Relaxed structures: Pm-3m FeNi3(100) on P4/mbm Hf3Si2(100)

2 cells of FeNi3(100) on 1 of Hf3Si2(100), with [010] along [001]; the film is strained by +4.0% and −0.3% in the plane and −2.0% along its normal. The learned potential PET-MAD placed the film on the substrate, for up to three pairs of terminations. DFT then relaxed up to 6 Å on each side of the interface, with the rest of the substrate held and the rest of the film rigid, and the same atoms of each slab alone.

The interface (8 Fe, 12 Hf, 24 Ni and 8 Si atoms), relaxed in r2SCAN+rVV10:
52
Lattice="3.6444 0 0 0 6.9865 0 0 0 40.32" pbc="T T F"
Hf 1.819 1.184 7.046
Si 3.642 6.174 7.286
Hf 3.641 3.489 8.052
Si 3.642 0.877 9.002
Hf 1.821 5.804 9.355
Hf 1.821 2.3 10.369
Si 3.644 4.351 10.728
Hf 3.641 6.985 11.61
Si 0 2.629 12.451
Hf 1.822 4.703 12.797
Hf 1.822 1.21 13.87
Si 0 6.122 14.216
Hf 3.643 3.472 15.052
Si 3.642 0.85 15.978
Hf 1.82 5.804 16.283
Hf 1.819 2.259 17.371
Si 3.641 4.325 17.572
Hf 3.64 6.926 18.777
Si 3.638 2.579 19.525
Hf 1.817 4.61 19.454
Ni 3.636 0.992 21.294
Fe 1.814 2.611 21.279
Ni 3.637 4.509 21.273
Fe 1.814 6.422 21.29
Ni 1.813 1.021 23.049
Ni 3.635 2.77 22.995
Ni 1.814 4.498 22.954
Ni 3.635 6.237 22.988
Ni 3.635 1.007 24.713
Fe 1.813 2.776 24.706
Ni 3.635 4.505 24.699
Fe 1.813 6.231 24.705
Ni 1.813 1.009 26.42
Ni 3.635 2.756 26.42
Ni 1.813 4.503 26.42
Ni 3.635 6.249 26.42
Ni 3.635 1.009 28.137
Fe 1.813 2.756 28.137
Ni 3.635 4.503 28.137
Fe 1.813 6.249 28.137
Ni 1.813 1.009 29.854
Ni 3.635 2.756 29.854
Ni 1.813 4.503 29.854
Ni 3.635 6.249 29.854
Ni 3.635 1.009 31.571
Fe 1.813 2.756 31.571
Ni 3.635 4.503 31.571
Fe 1.813 6.249 31.571
Ni 1.813 1.009 33.288
Ni 3.635 2.756 33.288
Ni 1.813 4.503 33.288
Ni 3.635 6.249 33.288

The strained slab of Pm-3m FeNi3(100) alone (8 Fe and 24 Ni atoms), relaxed in r2SCAN+rVV10:
32
Lattice="3.6444 0 0 0 6.9865 0 0 0 25.6" pbc="T T F"
Fe 1.816 2.741 6.77
Fe 1.816 6.235 6.77
Ni 3.638 0.995 6.859
Ni 3.638 4.488 6.859
Ni 1.816 0.995 8.497
Ni 3.638 2.741 8.502
Ni 1.816 4.488 8.497
Ni 3.638 6.235 8.502
Ni 3.638 0.995 10.225
Fe 1.816 2.741 10.217
Ni 3.638 4.488 10.225
Fe 1.816 6.235 10.217
Ni 1.816 0.995 11.941
Ni 3.638 2.741 11.941
Ni 1.816 4.488 11.941
Ni 3.638 6.235 11.941
Ni 3.638 0.995 13.659
Fe 1.816 2.741 13.659
Ni 3.638 4.488 13.659
Fe 1.816 6.235 13.659
Ni 1.816 0.995 15.376
Ni 3.638 2.741 15.376
Ni 1.816 4.488 15.376
Ni 3.638 6.235 15.376
Ni 3.638 0.995 17.093
Fe 1.816 2.741 17.093
Ni 3.638 4.488 17.093
Fe 1.816 6.235 17.093
Ni 1.816 0.995 18.809
Ni 3.638 2.741 18.809
Ni 1.816 4.488 18.809
Ni 3.638 6.235 18.809

The interface (8 Fe, 12 Hf, 24 Ni and 8 Si atoms), relaxed in r2SCAN+rVV10:
52
Lattice="3.6444 0 0 0 6.9865 0 0 0 40.32" pbc="T T F"
Hf 3.643 0.05 6.911
Si 3.644 2.673 7.66
Hf 1.821 4.725 8.046
Hf 1.822 1.208 9.088
Si 0 6.121 9.435
Hf 3.643 3.501 10.297
Si 0.001 0.863 11.167
Hf 1.822 5.775 11.513
Hf 1.822 2.283 12.572
Si 0 4.357 12.917
Hf 0 0 13.782
Si 0 2.629 14.646
Hf 1.822 4.722 15.007
Hf 1.822 1.192 16.029
Si 0 6.109 16.444
Hf 3.644 3.495 17.253
Si 3.644 0.858 18.037
Hf 1.822 5.848 18.722
Hf 1.822 2.246 19.391
Si 3.643 4.17 19.877
Ni 3.642 5.948 21.334
Fe 1.82 0.587 21.401
Ni 3.643 2.398 21.467
Fe 1.821 4.218 21.467
Ni 3.642 0.649 23.114
Ni 1.82 2.402 23.117
Ni 3.642 4.177 23.125
Ni 1.82 5.913 23.146
Fe 1.82 0.674 24.84
Ni 3.642 2.41 24.829
Fe 1.82 4.152 24.828
Ni 3.642 5.908 24.839
Ni 3.642 0.667 26.549
Ni 1.82 2.413 26.549
Ni 3.642 4.16 26.549
Ni 1.82 5.906 26.549
Fe 1.82 0.667 28.266
Ni 3.642 2.413 28.266
Fe 1.82 4.16 28.266
Ni 3.642 5.906 28.266
Ni 3.642 0.667 29.983
Ni 1.82 2.413 29.983
Ni 3.642 4.16 29.983
Ni 1.82 5.906 29.983
Fe 1.82 0.667 31.7
Ni 3.642 2.413 31.7
Fe 1.82 4.16 31.7
Ni 3.642 5.906 31.7
Ni 3.642 0.667 33.417
Ni 1.82 2.413 33.417
Ni 3.642 4.16 33.417
Ni 1.82 5.906 33.417

The strained slab of Pm-3m FeNi3(100) alone (8 Fe and 24 Ni atoms), relaxed in r2SCAN+rVV10:
32
Lattice="3.6444 0 0 0 6.9865 0 0 0 25.6" pbc="T T F"
Ni 1.824 0.675 6.855
Ni 0.002 2.421 6.863
Ni 1.824 4.168 6.855
Ni 0.002 5.914 6.863
Fe 0.002 0.675 8.468
Ni 1.824 2.421 8.507
Fe 0.002 4.168 8.468
Ni 1.824 5.914 8.507
Ni 1.824 0.675 10.227
Ni 0.002 2.421 10.229
Ni 1.824 4.168 10.227
Ni 0.002 5.915 10.229
Fe 0.002 0.675 11.941
Ni 1.824 2.421 11.941
Fe 0.002 4.168 11.941
Ni 1.824 5.915 11.941
Ni 1.824 0.675 13.659
Ni 0.002 2.421 13.659
Ni 1.824 4.168 13.659
Ni 0.002 5.915 13.659
Fe 0.002 0.675 15.376
Ni 1.824 2.421 15.376
Fe 0.002 4.168 15.376
Ni 1.824 5.915 15.376
Ni 1.824 0.675 17.093
Ni 0.002 2.421 17.093
Ni 1.824 4.168 17.093
Ni 0.002 5.915 17.093
Fe 0.002 0.675 18.809
Ni 1.824 2.421 18.809
Fe 0.002 4.168 18.809
Ni 1.824 5.915 18.809
